Relaxed structures: Fm-3m Pd(111) on P63/mmc AuSn(0001)

7 cells of Pd(111) on 3 of AuSn(0001), with [2-31] along [1-100]; the film is strained by +3.0% and +3.0% in the plane and −2.6% along its normal. The learned potential PET-MAD placed the film on the substrate, for up to three pairs of terminations. DFT then relaxed up to 6 Å on each side of the interface, with the rest of the substrate held and the rest of the film rigid, and the same atoms of each slab alone.

The interface (Au15Pd42Sn15), relaxed in r2SCAN+rVV10:
72
Lattice="0 7.5072 0 -6.5014 -3.7536 0 0 0 38.4" pbc="T T F"
Sn -4.341 -2.502 6.732
Sn -2.174 1.251 6.732
Sn -0.007 5.005 6.732
Au -4.341 0 7.917
Au -0.006 0 7.917
Au -2.173 3.754 7.917
Sn -2.17 -1.251 9.366
Sn -4.337 2.502 9.366
Sn -0.003 2.502 9.366
Au -4.337 -0.001 10.795
Au -0.003 0 10.795
Au -2.17 3.753 10.795
Sn -4.334 -2.502 12.204
Sn -2.167 1.251 12.204
Sn 0 5.005 12.204
Au -4.334 0 13.6
Au 0 0 13.6
Au -2.167 3.754 13.6
Sn -4.293 2.568 15.031
Sn -6.449 -1.161 15.091
Sn -1.973 6.115 15.084
Au -3.976 0.048 16.215
Au -6.393 -3.622 16.458
Au -2.084 3.674 16.586
Au -2.264 1.113 18.16
Au -3.316 -1.625 18.314
Au -5.142 0.617 18.533
Sn -6.226 -1.858 18.637
Sn -0.646 6.111 18.618
Sn -3.903 3.246 18.669
Pd -0.831 0.499 20.642
Pd -3.559 0.003 20.734
Pd -5.418 2.199 20.74
Pd -4.558 4.875 20.691
Pd -6.395 -0.442 20.811
Pd -2.575 2.638 20.79
Pd -1.815 5.309 20.773
Pd -6.085 -2.146 22.946
Pd -0.497 6.444 22.948
Pd -3.309 -1.597 22.973
Pd -5.114 0.57 22.979
Pd -2.337 1.057 22.985
Pd -4.202 3.243 22.959
Pd -1.428 3.771 23.012
Pd -5.758 3.762 25.136
Pd -4.838 -1.064 25.151
Pd -2.04 -0.542 25.155
Pd -3.894 1.623 25.158
Pd -1.11 2.147 25.155
Pd -2.978 4.3 25.157
Pd -0.176 4.839 25.152
Pd -6.374 -0.531 27.319
Pd -3.588 0.006 27.319
Pd -0.801 0.542 27.319
Pd -5.445 2.151 27.319
Pd -2.659 2.687 27.319
Pd -4.517 4.832 27.319
Pd -1.73 5.368 27.319
Pd -6.064 -2.141 29.48
Pd -3.277 -1.604 29.48
Pd -5.135 0.541 29.48
Pd -2.349 1.077 29.48
Pd -4.206 3.222 29.48
Pd -1.42 3.758 29.48
Pd -0.491 6.439 29.48
Pd -4.829 -1.069 31.668
Pd -2.042 -0.533 31.668
Pd -3.9 1.612 31.668
Pd -1.113 2.149 31.668
Pd -5.757 3.757 31.668
Pd -2.971 4.293 31.668
Pd -0.185 4.83 31.668

The strained slab of Fm-3m Pd(111) alone (Pd42), relaxed in r2SCAN+rVV10:
42
Lattice="0 7.5072 0 -6.5014 -3.7536 0 0 0 24" pbc="T T F"
Pd -6.364 -0.522 6.57
Pd -3.577 0.016 6.57
Pd -0.789 0.55 6.571
Pd -5.433 2.157 6.569
Pd -2.647 2.696 6.57
Pd -4.506 4.84 6.571
Pd -1.72 5.376 6.569
Pd -6.059 -2.129 8.76
Pd -3.272 -1.593 8.759
Pd -5.13 0.551 8.759
Pd -2.344 1.089 8.758
Pd -4.203 3.233 8.76
Pd -1.416 3.769 8.76
Pd -0.486 6.448 8.759
Pd -4.822 -1.058 10.918
Pd -2.035 -0.52 10.918
Pd -3.894 1.625 10.919
Pd -1.107 2.159 10.92
Pd -5.751 3.769 10.918
Pd -2.964 4.305 10.92
Pd -0.178 4.841 10.919
Pd -6.37 -0.522 13.082
Pd -3.583 0.014 13.082
Pd -0.797 0.55 13.082
Pd -5.441 2.159 13.082
Pd -2.655 2.695 13.082
Pd -4.512 4.84 13.082
Pd -1.726 5.376 13.082
Pd -6.059 -2.132 15.243
Pd -3.273 -1.596 15.243
Pd -5.131 0.549 15.243
Pd -2.344 1.085 15.243
Pd -4.202 3.23 15.243
Pd -1.416 3.766 15.243
Pd -0.487 6.447 15.243
Pd -4.824 -1.06 17.431
Pd -2.038 -0.524 17.431
Pd -3.895 1.621 17.431
Pd -1.109 2.157 17.431
Pd -5.753 3.766 17.431
Pd -2.967 4.302 17.431
Pd -0.18 4.838 17.431

The interface (Au15Pd42Sn15), relaxed in r2SCAN+rVV10:
72
Lattice="0 7.5072 0 -6.5014 -3.7536 0 0 0 38.4" pbc="T T F"
Au -4.341 -0.011 6.514
Au -2.173 3.743 6.514
Au -0.006 7.496 6.514
Sn -2.172 1.244 7.686
Sn -4.339 4.998 7.686
Sn -0.005 4.998 7.686
Au -6.499 -3.75 9.324
Au -4.332 0.003 9.324
Au -2.164 3.757 9.324
Sn -6.499 -1.25 10.682
Sn -2.165 -1.25 10.682
Sn -4.332 2.504 10.682
Au -4.334 0 12.123
Au 0 0 12.123
Au -2.167 3.754 12.123
Sn -4.334 -2.502 13.519
Sn -2.167 1.251 13.519
Sn 0 5.005 13.519
Au -4.345 0.01 14.915
Au -2.182 3.756 14.886
Au -0.012 -0.003 14.962
Sn -0.011 2.445 16.28
Sn -4.412 2.517 16.323
Sn -2.117 6.281 16.309
Au -4.271 -0.011 17.708
Au -2.222 3.761 17.654
Au -0.041 7.396 18.032
Sn -4.297 -2.466 18.933
Sn -0.018 4.672 18.936
Sn -2.239 1.388 18.975
Pd -4.735 -0.328 20.673
Pd -5.772 -3.042 20.93
Pd -3.835 2.372 20.92
Pd -1.02 2.893 20.852
Pd -2.801 5 21.014
Pd -1.989 0.107 21.123
Pd -0.092 5.652 21.204
Pd -4.444 -1.921 23.107
Pd -6.291 0.143 23.164
Pd -3.587 0.737 23.169
Pd -0.728 1.268 23.201
Pd -5.313 2.945 23.25
Pd -2.558 3.379 23.189
Pd -1.683 6.074 23.308
Pd -5.981 -1.426 25.355
Pd -3.237 -0.871 25.382
Pd -5.077 1.272 25.374
Pd -2.293 1.782 25.376
Pd -4.107 3.981 25.383
Pd -1.327 4.447 25.393
Pd -0.415 7.171 25.402
Pd -5.679 -3.029 27.548
Pd -4.751 -0.348 27.548
Pd -1.964 0.188 27.548
Pd -3.822 2.333 27.548
Pd -1.036 2.869 27.548
Pd -2.893 5.014 27.548
Pd -0.107 5.55 27.548
Pd -4.44 -1.958 29.71
Pd -6.298 0.187 29.71
Pd -3.512 0.723 29.71
Pd -0.725 1.259 29.71
Pd -5.369 2.868 29.71
Pd -2.583 3.404 29.71
Pd -1.654 6.085 29.71
Pd -5.992 -1.422 31.898
Pd -3.205 -0.886 31.898
Pd -5.063 1.259 31.898
Pd -2.276 1.795 31.898
Pd -4.134 3.94 31.898
Pd -1.348 4.476 31.898
Pd -0.419 7.157 31.898
